Relaxed point defects in MgTe (F-43m)

Each is one defect in a periodic cell, named by the atoms that it adds and removes. Nearby atoms may have rearranged, and its site needn't be the most stable one. Unless it was free, the lattice is the bulk crystal's, which may come from another functional.

Sb in place of one Te atom (Mg64SbTe63, atomic moments summing to 0.4 μB), relaxed in r2SCAN+rVV10:
128
Lattice="-12.8827 0 12.8827 0 12.8827 12.8827 -12.8827 12.8827 0" pbc="T T T"
Mg -9.655 9.658 0
Mg -3.185 0.022 3.191
Mg -6.433 3.222 3.21
Mg -6.426 9.636 3.233
Mg -9.632 12.817 3.279
Te -14.389 14.534 4.731
Te -4.816 4.82 4.825
Te -8.039 8.026 4.843
Te -11.274 11.215 4.868
Mg -6.433 0.016 6.437
Mg -3.22 9.642 6.442
Mg -16.092 9.688 6.431
Mg -12.858 12.9 6.412
Mg -16.059 16.086 6.399
Mg -6.436 6.409 6.451
Mg -9.65 9.625 6.465
Mg -6.426 12.86 6.46
Te -14.49 11.314 8.032
Te -17.709 14.518 8.049
Te -11.26 14.502 8.041
Te -14.483 17.702 8.039
Te -8.061 4.815 8.069
Te -11.283 8.037 8.067
Te -4.831 8.032 8.054
Te -8.047 11.254 8.061
Mg -0.01 9.634 9.646
Mg -12.883 9.694 9.64
Mg -3.239 12.86 9.647
Mg -9.68 0.013 9.685
Mg -9.672 6.432 9.671
Mg -16.108 6.459 9.651
Mg -6.445 9.637 9.667
Mg -19.324 9.684 9.666
Mg -16.102 12.898 9.659
Mg -9.654 12.887 9.653
Mg -19.362 16.081 9.7
Mg -12.87 16.103 9.656
Mg -16.11 19.292 9.658
Te -14.515 8.104 11.248
Te -11.326 4.859 11.264
Te -8.062 8.038 11.282
Te -17.732 11.314 11.273
Te -11.269 11.284 11.267
Te -4.84 11.255 11.268
Te -14.488 14.504 11.27
Te -8.045 14.497 11.266
Te -17.728 17.697 11.281
Te -11.264 17.715 11.267
Te -14.502 20.909 11.262
Te -21.029 14.527 11.366
Mg -0.033 12.825 12.832
Mg -19.319 6.444 12.876
Mg -12.904 6.51 12.862
Mg -3.237 9.632 12.87
Mg -16.123 9.694 12.88
Mg -9.655 9.679 12.878
Mg -19.352 12.898 12.907
Mg -12.88 12.891 12.88
Mg -6.43 12.889 12.875
Mg -16.104 16.101 12.888
Mg -9.655 16.105 12.878
Mg -19.332 19.315 12.89
Mg -12.88 19.316 12.881
Mg -9.767 3.336 12.968
Te -14.496 4.87 14.454
Te -17.703 8.048 14.485
Te -11.266 8.075 14.494
Te -20.91 11.236 14.504
Te -14.494 11.284 14.493
Te -8.043 11.285 14.49
Sb -24.167 14.312 14.511
Te -17.718 14.498 14.501
Te -11.268 14.5 14.491
Te -4.818 14.506 14.479
Te -20.935 17.735 14.536
Te -14.495 17.712 14.496
Te -8.045 17.715 14.487
Te -17.725 20.923 14.499
Te -11.268 20.924 14.489
Te -14.516 24.113 14.483
Mg -12.772 3.362 16.019
Mg -16.1 6.445 16.101
Mg -9.631 6.508 16.126
Mg -12.883 9.679 16.107
Mg -6.414 9.695 16.103
Mg -16.107 12.885 16.111
Mg -9.657 12.891 16.102
Mg -19.329 16.09 16.128
Mg -12.882 16.104 16.105
Mg -16.106 19.319 16.108
Mg -9.66 19.317 16.103
Mg -12.883 22.53 16.098
Te -14.484 8.048 17.708
Te -17.707 11.26 17.719
Te -11.267 11.283 17.717
Te -20.908 14.468 17.745
Te -14.493 14.497 17.718
Te -8.047 14.504 17.71
Te -17.719 17.716 17.721
Te -11.274 17.712 17.718
Te -24.099 17.762 17.736
Te -14.5 20.931 17.716
Te -20.902 20.985 17.736
Te -17.687 24.198 17.707
Mg -12.877 6.448 19.327
Mg -9.655 9.692 19.344
Mg -12.887 12.882 19.329
Mg -22.512 16.101 19.325
Mg -16.109 16.102 19.327
Mg -9.666 16.1 19.326
Mg -19.308 19.342 19.333
Mg -12.889 19.322 19.324
Te -14.497 11.259 20.929
Te -17.713 14.487 20.935
Te -11.28 14.498 20.939
Te -20.918 17.725 20.935
Te -14.504 17.718 20.933
Te -24.143 20.932 20.926
Te -17.705 20.97 20.931
Te -20.928 24.195 20.949
Mg -19.314 16.105 22.541
Mg -12.911 16.091 22.542
Mg -22.535 19.327 22.543
Te -14.522 14.47 24.127
Te -17.707 17.724 24.146
Te -20.925 20.938 24.149
Te -24.154 24.11 24.123
Mg -16.091 16.106 25.74

Sb in place of one Te atom (Mg64SbTe63, charge +2, atomic moments summing to 0.4 μB), relaxed in r2SCAN+rVV10:
128
Lattice="-12.8827 0 12.8827 0 12.8827 12.8827 -12.8827 12.8827 0" pbc="T T T"
Mg -3.265 6.465 3.232
Mg -12.842 9.7 3.188
Mg -6.416 9.568 3.304
Mg -0.358 3.64 3.596
Te -4.834 4.811 4.85
Te -11.228 11.378 4.752
Te -14.492 14.464 4.841
Te -8.092 8.017 4.867
Mg -12.869 6.491 6.427
Mg -3.254 9.633 6.438
Mg -16.08 9.7 6.432
Mg -9.655 9.73 6.413
Mg -6.471 6.415 6.452
Mg -12.816 12.905 6.468
Mg -16.126 16.069 6.466
Mg -9.622 16.112 6.51
Mg -12.872 19.329 6.456
Te -11.284 8.14 8.019
Te -14.481 11.327 8.039
Te -8.043 11.307 8.043
Te -14.5 17.697 8.038
Te -8.149 4.829 8.073
Te -4.864 8.021 8.057
Te -17.745 14.456 8.097
Te -11.255 14.524 8.077
Mg -6.255 3.469 9.473
Mg -0.097 9.513 9.539
Mg -9.695 6.562 9.642
Mg -6.437 9.689 9.649
Mg -3.241 6.418 9.654
Mg -16.08 6.473 9.664
Mg -19.298 9.651 9.655
Mg -12.882 9.725 9.664
Mg -16.064 12.888 9.707
Mg -9.635 12.909 9.678
Mg -12.875 16.129 9.68
Te -11.342 4.94 11.237
Te -14.51 8.126 11.265
Te -8.054 8.091 11.277
Te -17.739 11.308 11.272
Te -11.266 11.314 11.275
Te -4.821 11.291 11.262
Te -14.478 14.515 11.288
Te -8.03 14.524 11.269
Te -11.26 17.727 11.274
Te -14.536 20.897 11.27
Te -17.728 17.72 11.351
Te -21.399 14.245 11.679
Mg -9.444 3.792 12.788
Mg -9.663 22.421 12.835
Mg -12.901 6.576 12.895
Mg -6.366 6.607 12.903
Mg -16.12 9.701 12.9
Mg -9.651 9.725 12.884
Mg -3.167 9.729 12.862
Mg -12.872 12.903 12.905
Mg -6.438 12.899 12.867
Mg -16.067 16.09 12.921
Mg -9.658 16.107 12.881
Mg -3.228 16.077 12.864
Mg -12.888 19.32 12.871
Mg -6.422 19.288 12.883
Mg -19.285 12.789 13.013
Sb -23.38 14.038 13.769
Te -14.514 4.883 14.44
Te -14.383 24.239 14.438
Te -17.72 8.054 14.48
Te -11.265 8.117 14.503
Te -20.918 11.118 14.496
Te -14.501 11.292 14.501
Te -8.037 11.306 14.499
Te -17.721 14.498 14.505
Te -11.272 14.519 14.503
Te -4.832 14.509 14.484
Te -14.493 17.733 14.502
Te -8.051 17.716 14.494
Te -11.28 20.916 14.493
Te -17.632 21.037 14.522
Te -20.785 17.896 14.615
Mg -3.201 12.891 16.023
Mg -9.637 6.596 16.141
Mg -12.907 9.691 16.126
Mg -6.414 9.726 16.113
Mg -16.102 12.882 16.128
Mg -9.678 12.893 16.096
Mg -12.887 16.119 16.108
Mg -6.451 16.109 16.097
Mg -9.673 19.304 16.095
Mg -16.055 19.379 16.112
Mg -22.241 12.855 16.211
Mg -19.22 16.148 16.154
Te -14.495 8.03 17.717
Te -17.727 11.268 17.717
Te -11.274 11.281 17.723
Te -14.499 14.508 17.712
Te -8.057 14.5 17.705
Te -24.059 17.749 17.722
Te -11.284 17.726 17.723
Te -17.641 17.771 17.739
Te -14.449 21.006 17.703
Te -17.662 24.211 17.699
Te -20.825 14.576 17.782
Te -20.878 21.003 17.757
Mg -9.649 9.702 19.336
Mg -12.918 12.868 19.301
Mg -6.449 12.888 19.278
Mg -16.053 16.139 19.345
Mg -9.699 16.074 19.286
Mg -19.283 19.351 19.337
Mg -19.254 12.903 19.378
Te -14.52 11.252 20.906
Te -11.3 14.485 20.919
Te -20.884 17.734 20.939
Te -14.455 17.769 20.94
Te -24.107 20.897 20.895
Te -17.67 20.967 20.928
Te -20.891 24.184 20.948
Te -17.658 14.532 20.953
Mg -9.816 12.743 22.45
Mg -16.087 12.88 22.536
Mg -12.889 16.111 22.509
Mg -22.52 19.306 22.545
Mg -19.287 16.119 22.554
Te -24.173 23.902 24.009
Te -14.466 14.51 24.132
Te -20.877 20.896 24.129
Te -17.665 17.725 24.151
Mg -12.819 12.765 25.492

Cu in place of one Mg atom (CuMg26Te27, charge -1), relaxed in r2SCAN+rVV10:
54
Lattice="9.662 0 -9.662 0 9.662 -9.662 9.662 9.662 0" pbc="T T T"
Mg 12.832 12.834 -19.285
Mg 16.154 16.153 -19.282
Te 11.177 11.179 -17.809
Te 17.802 17.808 -17.798
Te 14.493 14.492 -17.728
Mg 12.831 9.703 -16.153
Mg 9.698 12.832 -16.155
Mg 16.092 12.891 -16.091
Mg 12.892 16.091 -16.095
Mg 19.283 16.153 -16.149
Mg 16.148 19.286 -16.149
Te 11.273 8.052 -14.5
Te 8.046 11.277 -14.5
Te 14.494 11.253 -14.493
Te 11.258 14.49 -14.496
Te 17.727 14.492 -14.49
Te 14.492 17.724 -14.493
Mg 12.879 6.447 -12.878
Mg 9.661 9.665 -12.896
Mg 6.445 12.884 -12.877
Mg 12.895 12.89 -12.895
Mg 16.094 16.092 -12.891
Mg 16.156 9.7 -12.832
Mg 19.285 12.832 -12.833
Mg 9.71 16.151 -12.831
Mg 12.838 19.287 -12.835
Te 11.273 4.824 -11.275
Te 8.047 8.052 -11.275
Te 14.503 8.051 -11.271
Te 4.824 11.277 -11.274
Te 11.274 11.279 -11.274
Te 8.053 14.504 -11.272
Te 14.493 14.493 -11.258
Te 17.808 11.18 -11.178
Te 11.191 17.806 -11.181
Cu 9.665 0.006 -9.661
Mg 9.66 6.428 -9.663
Mg 6.427 9.665 -9.66
Mg 12.896 9.664 -9.662
Mg 16.15 12.832 -9.702
Mg 9.662 12.9 -9.658
Mg 12.838 16.153 -9.698
Te 8.047 4.823 -8.051
Te 11.274 8.049 -8.05
Te 4.824 8.052 -8.047
Te 8.051 11.277 -8.046
Te 14.499 11.276 -8.048
Te 11.275 14.505 -8.047
Mg 6.447 6.447 -6.442
Mg 9.662 9.662 -6.424
Mg 12.879 12.883 -6.443
Te 4.831 4.834 -4.83
Te 8.055 8.048 -4.819
Te 11.276 11.276 -4.822

Cu in place of one Mg atom (CuMg26Te27, charge +1, atomic moments summing to 1.3 μB), relaxed in r2SCAN+rVV10:
54
Lattice="9.662 0 -9.662 0 9.662 -9.662 9.662 9.662 0" pbc="T T T"
Te 11.222 11.124 -17.761
Te 17.823 17.841 -17.831
Te 14.505 14.521 -17.717
Mg 9.675 12.864 -16.096
Mg 16.115 12.906 -16.111
Te 11.29 8.045 -14.471
Te 8.073 11.263 -14.478
Te 14.498 11.314 -14.487
Te 11.272 14.521 -14.481
Te 17.724 14.517 -14.496
Te 14.497 17.727 -14.489
Mg 6.452 6.457 -12.87
Mg 9.68 9.653 -12.863
Mg 6.448 12.879 -12.874
Mg 12.875 12.906 -12.87
Te 14.465 8.038 -11.291
Te 8.059 8.056 -11.264
Te 4.84 11.263 -11.252
Te 11.278 11.282 -11.276
Te 8.058 14.492 -11.268
Te 14.49 14.516 -11.258
Te 11.253 4.79 -11.249
Te 17.768 11.102 -11.221
Te 11.152 17.841 -11.167
Mg 9.663 6.447 -9.661
Mg 12.865 9.651 -9.68
Mg 9.659 12.866 -9.664
Mg 16.109 12.851 -9.656
Cu 9.676 0.105 -9.65
Mg 3.198 6.483 -9.622
Mg 6.457 9.654 -9.646
Mg 3.225 12.863 -9.65
Te 8.075 4.791 -8.07
Te 11.266 8.054 -8.057
Te 14.478 11.258 -8.069
Te 11.26 14.493 -8.059
Te 4.849 8.046 -8.035
Te 8.044 11.282 -8.048
Mg 0.036 6.484 -6.457
Mg 9.641 9.651 -6.462
Mg 12.871 12.88 -6.451
Mg 6.456 0.048 -6.45
Mg 6.442 6.39 -6.45
Mg 12.877 6.461 -6.448
Mg 3.257 9.646 -6.403
Te 8.032 8.037 -4.861
Te 4.828 4.797 -4.833
Te 11.251 11.259 -4.849
Mg 6.406 9.626 -3.257
Mg 3.208 0.049 -3.211
Mg 3.213 6.389 -3.217
Mg 9.625 6.478 -3.209
Mg 9.664 12.853 -3.217
Mg 6.459 6.479 -0.039

Cu in place of one Mg atom (CuMg26Te27, charge +3, atomic moments summing to 1.3 μB), relaxed in r2SCAN+rVV10:
54
Lattice="9.662 0 -9.662 0 9.662 -9.662 9.662 9.662 0" pbc="T T T"
Te 10.487 10.361 -17.632
Te 14.913 14.904 -17.645
Te 18.055 18.046 -17.431
Mg 9.783 6.343 -15.878
Te 14.292 11.289 -14.779
Te 11.246 14.428 -14.702
Te 17.722 14.44 -14.372
Te 14.465 17.732 -14.378
Te 8.056 11.276 -14.317
Te 11.268 7.967 -14.233
Mg 12.792 12.852 -13.002
Mg 6.424 6.426 -12.82
Mg 6.466 12.966 -12.811
Mg 9.646 9.644 -12.712
Te 17.614 11.075 -11.494
Te 14.525 8.126 -11.302
Te 14.391 14.419 -11.345
Te 8.14 14.601 -11.283
Te 11.157 17.764 -11.326
Te 8.02 7.996 -11.184
Te 4.876 11.31 -11.183
Te 11.277 11.316 -11.234
Te 11.311 4.723 -11.132
Mg 16.047 12.785 -9.788
Mg 12.883 9.696 -9.665
Mg 12.815 16.098 -9.726
Mg 9.687 6.424 -9.625
Mg 6.476 9.671 -9.597
Mg 9.675 12.947 -9.645
Te 8.002 4.713 -8.189
Te 4.789 7.994 -8.129
Te 11.299 8.048 -8.067
Te 8.083 11.303 -8.049
Te 14.509 11.253 -8.035
Te 11.269 14.53 -8.012
Mg 6.418 6.358 -6.56
Mg 9.452 3.158 -6.455
Mg 3.258 3.263 -6.45
Mg 9.694 9.685 -6.479
Mg 12.926 6.518 -6.442
Mg 3.112 9.341 -6.412
Mg 6.503 12.913 -6.443
Mg 6.349 0.139 -6.234
Te 8.002 8.022 -4.988
Te 11.306 11.275 -4.858
Te 4.856 4.835 -4.809
Mg 6.247 9.643 -3.542
Mg 9.66 6.445 -3.419
Mg 3.208 0.102 -3.158
Mg 0.069 3.15 -3.178
Mg 3.269 6.349 -3.1
Cu 9.452 9.611 -0.469
Mg 3.878 3.806 -0.211
Mg 6.761 6.81 -0.148

Cu in place of one Mg atom (CuMg26Te27, atomic moments summing to 0.7 μB), relaxed in r2SCAN+rVV10:
54
Lattice="9.662 0 -9.662 0 9.662 -9.662 9.662 9.662 0" pbc="T T T"
Mg 12.849 12.881 -19.286
Te 11.193 11.19 -17.782
Te 17.856 17.764 -17.834
Te 14.504 14.516 -17.708
Mg 12.86 9.691 -16.118
Mg 9.696 12.884 -16.13
Mg 16.101 12.893 -16.093
Te 11.288 8.055 -14.484
Te 8.078 11.278 -14.503
Te 14.502 11.276 -14.484
Te 11.283 14.516 -14.485
Te 17.712 14.519 -14.495
Te 14.493 17.769 -14.491
Mg 6.432 6.465 -12.886
Mg 9.672 9.663 -12.88
Mg 6.435 12.859 -12.884
Mg 12.893 12.893 -12.884
Mg 9.648 16.113 -12.854
Mg 9.636 3.223 -12.849
Mg 16.142 9.689 -12.849
Te 11.272 4.837 -11.265
Te 8.049 8.065 -11.27
Te 14.505 8.054 -11.275
Te 11.283 11.279 -11.275
Te 8.049 14.464 -11.276
Te 14.487 14.517 -11.267
Te 17.809 11.193 -11.188
Te 4.817 11.276 -11.242
Te 11.144 17.762 -11.137
Cu 9.671 0.049 -9.653
Mg 6.48 3.218 -9.689
Mg 9.661 6.451 -9.661
Mg 12.888 9.659 -9.671
Mg 9.665 12.871 -9.655
Mg 6.476 16.119 -9.677
Mg 3.198 6.458 -9.627
Mg 6.439 9.661 -9.646
Te 11.276 8.062 -8.051
Te 14.512 11.273 -8.073
Te 8.057 4.837 -8.049
Te 4.832 8.056 -8.032
Te 8.048 11.276 -8.038
Te 11.285 14.461 -8.035
Mg 6.508 0.022 -6.497
Mg 0.031 6.456 -6.455
Mg 3.236 3.194 -6.426
Mg 6.443 6.438 -6.43
Mg 12.893 6.465 -6.434
Mg 9.657 9.657 -6.434
Te 4.835 4.816 -4.823
Te 8.049 8.051 -4.821
Te 11.252 11.274 -4.813
Mg 3.161 0.021 -3.154
Mg 3.231 6.439 -3.214

Cu in place of one Mg atom (CuMg26Te27, charge +2, atomic moments summing to 0.7 μB), relaxed in r2SCAN+rVV10:
54
Lattice="9.662 0 -9.662 0 9.662 -9.662 9.662 9.662 0" pbc="T T T"
Mg 12.876 12.883 -19.311
Te 11.203 11.109 -17.776
Te 17.84 17.82 -17.848
Te 14.499 14.525 -17.716
Mg 9.674 12.883 -16.105
Mg 16.105 12.909 -16.116
Te 11.291 8.031 -14.476
Te 8.083 11.252 -14.498
Te 14.492 11.306 -14.492
Te 11.274 14.522 -14.489
Te 17.705 14.52 -14.501
Te 14.488 17.747 -14.494
Mg 6.436 6.479 -12.881
Mg 9.68 9.651 -12.871
Mg 6.439 12.854 -12.883
Mg 12.87 12.908 -12.877
Mg 19.31 12.876 -12.887
Te 11.243 4.793 -11.254
Te 14.474 8.027 -11.297
Te 8.047 8.059 -11.271
Te 11.279 11.271 -11.285
Te 8.049 14.457 -11.277
Te 14.48 14.52 -11.272
Te 17.772 11.094 -11.218
Te 4.818 11.253 -11.242
Te 11.127 17.82 -11.153
Cu 9.664 0.089 -9.659
Mg 9.655 6.464 -9.667
Mg 12.866 9.648 -9.69
Mg 9.656 12.853 -9.666
Mg 16.1 12.873 -9.672
Mg 3.188 6.472 -9.614
Mg 6.444 9.653 -9.644
Te 8.069 4.791 -8.08
Te 11.263 8.056 -8.06
Te 14.491 11.246 -8.087
Te 11.263 14.46 -8.055
Te 4.837 8.035 -8.033
Te 8.033 11.271 -8.047
Mg 6.466 0.046 -6.467
Mg 0.044 6.469 -6.46
Mg 9.631 9.649 -6.461
Mg 6.432 6.391 -6.446
Mg 12.878 6.48 -6.448
Mg 3.243 9.654 -6.41
Mg 12.875 12.852 -6.449
Te 8.026 8.024 -4.856
Te 4.825 4.771 -4.837
Te 11.232 11.249 -4.836
Mg 6.408 9.637 -3.26
Mg 3.187 0.047 -3.199
Mg 3.222 6.39 -3.224
Mg 9.613 6.465 -3.208
Mg 6.465 6.468 -0.051

Tl in place of one Mg atom (Mg26Te27Tl, charge +1), relaxed in r2SCAN+rVV10:
54
Lattice="9.662 0 -9.662 0 9.662 -9.662 9.662 9.662 0" pbc="T T T"
Te 14.49 14.507 -17.711
Te 17.686 17.673 -17.711
Te 11.332 11.326 -17.647
Te 11.267 8.038 -14.49
Te 8.056 11.249 -14.499
Te 14.481 11.297 -14.505
Te 11.273 14.507 -14.494
Te 17.689 14.504 -14.51
Te 14.485 17.702 -14.497
Mg 6.444 6.459 -12.879
Mg 9.665 9.653 -12.873
Mg 6.431 12.846 -12.891
Mg 12.857 12.881 -12.88
Te 17.627 11.31 -11.364
Te 11.247 4.819 -11.272
Te 14.469 8.033 -11.289
Te 8.048 8.055 -11.271
Te 4.819 11.25 -11.266
Te 11.274 11.263 -11.278
Te 8.044 14.455 -11.278
Te 14.476 14.504 -11.297
Te 11.271 17.673 -11.302
Tl 9.648 0.078 -9.67
Mg 9.657 6.455 -9.667
Mg 6.446 9.654 -9.658
Mg 12.872 9.651 -9.671
Mg 9.66 12.854 -9.662
Mg 3.227 6.407 -9.627
Mg 16.049 12.912 -9.646
Te 8.05 4.818 -8.078
Te 4.829 8.038 -8.059
Te 11.265 8.053 -8.059
Te 8.043 11.265 -8.05
Te 14.494 11.252 -8.065
Te 11.273 14.462 -8.051
Mg 6.428 6.405 -6.457
Mg 12.868 6.456 -6.454
Mg 9.652 9.652 -6.455
Mg 6.443 12.882 -6.466
Mg 6.416 0.011 -6.425
Mg 9.611 3.259 -6.402
Mg 0.037 6.408 -6.433
Mg 3.254 9.598 -6.406
Mg 12.889 12.852 -6.44
Te 8.035 8.033 -4.858
Te 4.829 4.806 -4.833
Te 11.259 11.254 -4.836
Mg 6.378 9.589 -3.286
Mg 9.683 12.914 -3.277
Mg 3.233 0.014 -3.246
Mg 3.208 6.405 -3.232
Mg 9.594 6.404 -3.249
Mg 6.413 6.404 -0.063
Mg 3.254 3.257 -0.045

Tl in place of one Mg atom (Mg26Te27Tl, charge -3), relaxed in r2SCAN+rVV10:
54
Lattice="9.662 0 -9.662 0 9.662 -9.662 9.662 9.662 0" pbc="T T T"
Mg 12.759 12.868 -19.154
Te 11.124 11.091 -17.866
Te 14.472 14.564 -17.792
Te 17.097 17.406 -17.085
Mg 12.832 9.786 -16.154
Mg 9.833 12.865 -16.229
Mg 16.09 13.056 -16.079
Mg 12.935 16.137 -16.045
Te 11.327 8.075 -14.496
Te 8.13 11.388 -14.504
Te 14.492 11.361 -14.494
Te 11.19 14.559 -14.512
Te 17.805 14.579 -14.487
Te 14.493 17.889 -14.493
Mg 12.863 6.44 -12.857
Mg 9.671 9.67 -12.93
Mg 6.458 12.867 -12.867
Mg 12.908 13.057 -12.895
Mg 16.049 16.129 -12.942
Mg 16.154 9.792 -12.83
Mg 19.148 12.883 -12.766
Te 11.895 17.403 -11.896
Te 8.033 8.102 -11.292
Te 14.496 8.085 -11.322
Te 11.333 11.263 -11.339
Te 11.252 4.841 -11.247
Te 4.822 11.388 -11.193
Te 8.085 14.335 -11.234
Te 14.502 14.583 -11.183
Te 17.853 11.113 -11.131
Mg 16.218 12.885 -9.838
Mg 9.661 6.498 -9.661
Mg 6.396 9.669 -9.652
Mg 12.924 9.679 -9.669
Mg 9.667 12.708 -9.655
Tl 9.636 17.501 -9.687
Mg 2.889 6.695 -9.475
Te 8.077 4.84 -8.071
Te 14.514 11.384 -8.131
Te 11.267 14.29 -8.06
Te 4.826 8.076 -7.999
Te 11.289 8.106 -8.033
Te 7.986 11.261 -7.987
Mg 0.191 6.689 -6.769
Mg 6.463 6.438 -6.462
Mg 6.385 0.251 -6.383
Mg 9.654 9.677 -6.394
Mg 12.894 12.843 -6.427
Te 4.839 4.827 -4.82
Te 7.998 8.081 -4.828
Te 11.194 11.382 -4.806
Mg 3.281 0.25 -3.273
Mg 9.516 6.662 -2.962
Mg 6.698 6.666 -0.139

Tl in place of one Mg atom (Mg26Te27Tl, charge -2, atomic moments summing to 0.1 μB), relaxed in r2SCAN+rVV10:
54
Lattice="9.662 0 -9.662 0 9.662 -9.662 9.662 9.662 0" pbc="T T T"
Mg 12.716 12.724 -19.259
Mg 16.022 16.045 -19.215
Te 10.998 11.03 -17.973
Te 14.381 14.386 -17.712
Te 17.523 17.58 -17.459
Mg 12.724 9.754 -16.27
Mg 9.732 12.738 -16.252
Mg 16.088 12.888 -16.081
Mg 12.903 16.1 -16.075
Mg 9.673 6.454 -16.05
Te 14.404 11.252 -14.58
Te 11.281 14.391 -14.592
Te 11.308 8.088 -14.505
Te 17.724 14.486 -14.475
Te 14.528 17.713 -14.479
Te 8.097 11.307 -14.44
Mg 6.453 6.446 -12.851
Mg 3.339 9.711 -12.882
Mg 16.066 9.757 -12.916
Mg 12.898 12.896 -12.888
Mg 9.831 16.051 -12.914
Mg 12.867 6.527 -12.815
Mg 9.722 9.64 -12.839
Mg 6.493 12.947 -12.848
Te 17.59 11.504 -11.391
Te 11.558 17.619 -11.416
Te 11.313 4.842 -11.252
Te 11.282 11.324 -11.253
Te 14.512 14.482 -11.268
Te 8.061 8.065 -11.24
Te 14.523 8.092 -11.234
Te 4.883 11.348 -11.242
Te 8.098 14.545 -11.225
Mg 3.297 6.448 -9.654
Mg 9.714 6.459 -9.663
Mg 12.832 9.637 -9.674
Mg 6.436 3.261 -9.613
Mg 6.438 9.676 -9.647
Mg 9.706 12.927 -9.631
Te 8.078 4.864 -8.017
Te 4.854 8.085 -8.008
Te 11.276 8.06 -7.997
Te 8.079 11.295 -8.029
Te 14.47 11.284 -8.039
Te 11.301 14.547 -8.021
Mg 6.427 0.065 -6.368
Mg 3.26 3.282 -6.418
Mg 6.486 6.489 -6.402
Mg 9.706 9.697 -6.4
Te 4.858 4.898 -4.782
Te 8.114 8.082 -4.786
Te 11.34 11.312 -4.815
Mg 0.053 3.254 -3.215
Tl 8.587 8.558 -1.058

Tl in place of one Mg atom (Mg63Te64Tl, charge -1), relaxed in r2SCAN+rVV10:
128
Lattice="-12.8827 0 12.8827 0 12.8827 12.8827 -12.8827 12.8827 0" pbc="T T T"
Mg -6.44 6.445 0.007
Mg -6.438 3.242 3.229
Mg -9.662 6.464 3.22
Mg -12.893 9.629 3.278
Mg -16.152 12.904 3.295
Te -4.827 4.852 4.843
Te -8.045 8.064 4.836
Te -11.267 11.278 4.825
Te -14.492 14.52 4.837
Mg -6.44 0.02 6.444
Mg -9.652 3.242 6.444
Mg -3.207 3.237 6.445
Mg -12.874 6.443 6.442
Mg -9.667 9.681 6.434
Mg -12.897 12.875 6.417
Mg -6.522 12.879 6.361
Mg -9.689 16.075 6.384
Mg -6.428 6.469 6.453
Te -11.265 8.057 8.05
Te -14.504 11.265 8.044
Te -11.282 14.485 8.045
Te -8.038 4.852 8.055
Te -4.815 8.073 8.066
Te -8.051 11.272 8.056
Te -17.71 14.514 8.054
Te -14.491 17.729 8.063
Mg -12.875 3.275 9.624
Mg -22.47 12.903 9.615
Mg -6.437 3.237 9.675
Mg -9.664 6.445 9.673
Mg -12.891 9.656 9.655
Mg -6.429 9.683 9.679
Mg -16.109 12.882 9.654
Mg -9.661 12.889 9.658
Mg -12.876 16.108 9.659
Mg -16.082 19.351 9.684
Te -11.261 4.833 11.27
Te -14.502 8.044 11.262
Te -8.051 8.062 11.27
Te -17.719 11.266 11.26
Te -11.276 11.272 11.267
Te -4.817 11.285 11.283
Te -20.926 14.519 11.274
Te -14.496 14.497 11.268
Te -8.049 14.494 11.278
Te -17.702 17.728 11.274
Te -11.27 17.721 11.276
Te -14.478 20.962 11.287
Tl -1.095 11.779 11.792
Mg -16.142 3.278 12.891
Mg -12.895 6.418 12.87
Mg -6.521 6.369 12.88
Mg -22.486 9.631 12.873
Mg -16.109 9.657 12.873
Mg -9.664 9.663 12.887
Mg -19.345 12.875 12.868
Mg -12.883 12.886 12.879
Mg -6.425 12.892 12.894
Mg -22.704 15.949 12.93
Mg -16.105 16.108 12.888
Mg -9.656 16.112 12.884
Mg -12.873 19.344 12.891
Mg -16.173 22.485 12.988
Te -24.406 14.258 14.243
Te -21.02 17.631 14.45
Te -14.496 4.836 14.505
Te -11.282 8.047 14.483
Te -17.715 8.059 14.5
Te -20.938 11.279 14.499
Te -14.497 11.273 14.487
Te -8.051 11.279 14.494
Te -17.718 14.486 14.483
Te -11.271 14.499 14.492
Te -4.838 14.513 14.51
Te -14.488 17.72 14.493
Te -8.057 17.724 14.503
Te -17.811 20.842 14.509
Te -11.266 20.954 14.499
Te -14.667 24.014 14.745
Mg -22.714 12.934 15.934
Mg -25.717 15.951 15.943
Mg -16.092 6.448 16.102
Mg -9.687 6.392 16.078
Mg -19.33 9.683 16.099
Mg -12.878 9.663 16.1
Mg -16.104 12.89 16.104
Mg -9.656 12.891 16.107
Mg -19.38 16.074 16.076
Mg -12.88 16.112 16.108
Mg -16.126 19.303 16.111
Mg -19.343 22.531 16.113
Te -21.025 14.445 17.623
Te -24.199 17.633 17.629
Te -14.494 8.064 17.715
Te -17.708 11.274 17.714
Te -11.269 11.279 17.712
Te -14.486 14.495 17.716
Te -8.051 14.513 17.713
Te -17.755 17.681 17.685
Te -11.261 17.723 17.708
Te -20.962 20.898 17.686
Te -14.516 20.883 17.741
Te -17.765 24.141 17.746
Mg -12.885 6.372 19.246
Mg -16.084 9.686 19.338
Mg -12.868 12.894 19.338
Mg -16.121 16.109 19.305
Mg -19.343 19.304 19.305
Mg -22.535 22.532 19.305
Mg -16.119 22.532 19.315
Te -17.811 14.507 20.838
Te -24.14 20.847 20.839
Te -11.253 14.513 20.928
Te -20.963 17.683 20.893
Te -14.508 17.737 20.886
Te -17.729 20.912 20.917
Te -20.902 24.141 20.884
Te -14.479 11.29 20.95
Mg -16.17 12.986 22.479
Mg -19.343 16.11 22.526
Mg -22.537 19.306 22.521
Mg -16.115 19.308 22.532
Mg -25.659 22.49 22.48
Mg -19.33 22.533 22.529
Te -14.646 14.731 24.005
Te -23.906 24.02 23.989
Te -17.762 17.738 24.139
Te -20.906 20.887 24.13
